Relaxed point defects in CoMn2 (I4/mmm)

Each is one defect in a periodic cell, named by the atoms that it adds and removes. Nearby atoms may have rearranged, and its site needn't be the most stable one. Unless it was free, the lattice is the bulk crystal's, which may come from another functional.

One Mn vacancy (Co20Mn39, net moment 2.8 μB), relaxed in r2SCAN:
59
Lattice="-8.922 -2.974 0 2.974 -8.922 0 -2.974 -2.974 8.5104" pbc="T T T"
Co -5.922 -11.875 0.039
Co 0.026 -8.894 0.042
Co 0.026 -5.938 0.049
Co -5.931 -8.905 0.056
Co -2.962 -8.902 0.067
Co -5.939 -5.925 0.07
Co -2.961 -5.934 0.066
Co 0.018 -2.956 0.052
Co -5.929 -2.946 0.055
Co -2.951 -2.946 0.056
Mn -4.462 -10.407 1.437
Mn -1.45 -10.372 1.432
Mn -7.422 -7.427 1.432
Mn -1.456 -7.415 1.433
Mn 1.527 -7.437 1.386
Mn -1.46 -4.451 1.43
Mn -7.441 -4.414 1.435
Mn -4.443 -4.436 1.426
Mn -1.449 -1.443 1.429
Mn -4.46 -7.431 1.462
Mn -2.957 -8.903 2.932
Mn -8.901 -5.941 2.919
Mn -5.937 -5.919 2.933
Mn -2.963 -5.931 2.934
Mn -2.946 -2.955 2.928
Mn -5.906 -2.949 2.921
Mn -5.994 -8.955 2.973
Mn 0.071 -8.843 2.965
Mn 0.054 -5.968 2.97
Co -5.953 -11.85 3.102
Co -4.432 -10.41 4.275
Co -1.448 -10.373 4.3
Co -7.419 -7.382 4.306
Co -4.466 -7.43 4.306
Co -1.499 -7.417 4.305
Co -1.458 -4.452 4.305
Co -10.365 -4.45 4.272
Co -7.44 -4.409 4.286
Co -4.443 -4.438 4.304
Mn -5.974 -11.827 5.623
Mn -8.86 -8.945 5.64
Mn 0.053 -8.857 5.646
Mn -2.947 -11.869 5.677
Mn -5.974 -8.93 5.655
Mn -2.962 -8.903 5.676
Mn -8.904 -5.927 5.682
Mn -5.935 -5.919 5.68
Mn -2.963 -5.933 5.679
Mn -2.945 -2.956 5.673
Mn -7.41 -13.35 7.177
Mn -7.421 -10.386 7.245
Mn -4.456 -10.391 7.184
Mn -1.455 -10.377 7.155
Mn -10.377 -7.428 7.177
Mn -7.42 -7.416 7.192
Mn -4.454 -7.425 7.186
Mn -1.464 -7.413 7.184
Mn -7.427 -4.425 7.182
Mn -4.44 -4.443 7.181

One Co vacancy (Co19Mn40, net moment 1.6 μB), relaxed in r2SCAN:
59
Lattice="-8.922 -2.974 0 2.974 -8.922 0 -2.974 -2.974 8.5104" pbc="T T T"
Co -5.95 -8.891 0.002
Co -2.992 -8.932 0.002
Co -0.03 -8.923 0
Co 0.011 -5.964 0
Co -5.959 -5.932 0
Co -2.974 -5.948 0
Co -5.918 -2.973 0
Mn -4.505 -10.449 1.334
Mn 1.529 -7.477 1.333
Mn -7.477 -4.417 1.33
Mn -1.44 -1.442 1.327
Mn -1.49 -10.407 1.372
Mn -7.434 -7.435 1.375
Mn -4.466 -7.429 1.375
Mn -1.493 -7.439 1.374
Mn -4.456 -4.459 1.37
Mn -1.479 -4.47 1.37
Mn -2.959 -2.962 2.843
Mn -5.949 -11.894 2.942
Mn -5.95 -8.932 2.882
Mn -2.989 -8.934 2.875
Mn 0.009 -8.919 2.874
Mn -2.973 -5.952 2.879
Mn 0.013 -5.961 2.874
Mn -8.916 -5.936 2.874
Mn -5.959 -5.936 2.874
Mn -5.963 -2.974 2.874
Co -1.485 -10.412 4.243
Co -4.457 -4.455 4.241
Co -1.483 -4.459 4.241
Co -7.439 -10.411 4.269
Co -4.465 -10.415 4.27
Co -7.434 -7.43 4.257
Co -4.461 -7.435 4.255
Co -1.488 -7.44 4.254
Co -7.437 -4.458 4.268
Co -1.487 -1.487 4.255
Mn -2.959 -11.896 5.636
Mn -8.935 -8.909 5.636
Mn -5.949 -8.918 5.632
Mn -2.963 -8.934 5.636
Mn -0.006 -8.934 5.637
Mn -8.931 -5.951 5.636
Mn -5.933 -5.936 5.636
Mn -2.972 -5.938 5.628
Mn -2.973 -2.976 5.569
Mn -5.963 -11.908 5.667
Mn -7.443 -10.4 7.141
Mn -4.466 -10.411 7.14
Mn -7.429 -7.431 7.137
Mn -4.456 -7.441 7.135
Mn -1.488 -7.435 7.135
Mn -7.433 -4.463 7.139
Mn -7.482 -13.428 7.184
Mn -1.445 -10.453 7.18
Mn -10.451 -7.393 7.178
Mn -4.417 -4.421 7.176
Co -2.972 -5.979 8.509
Co -5.93 -5.938 8.508
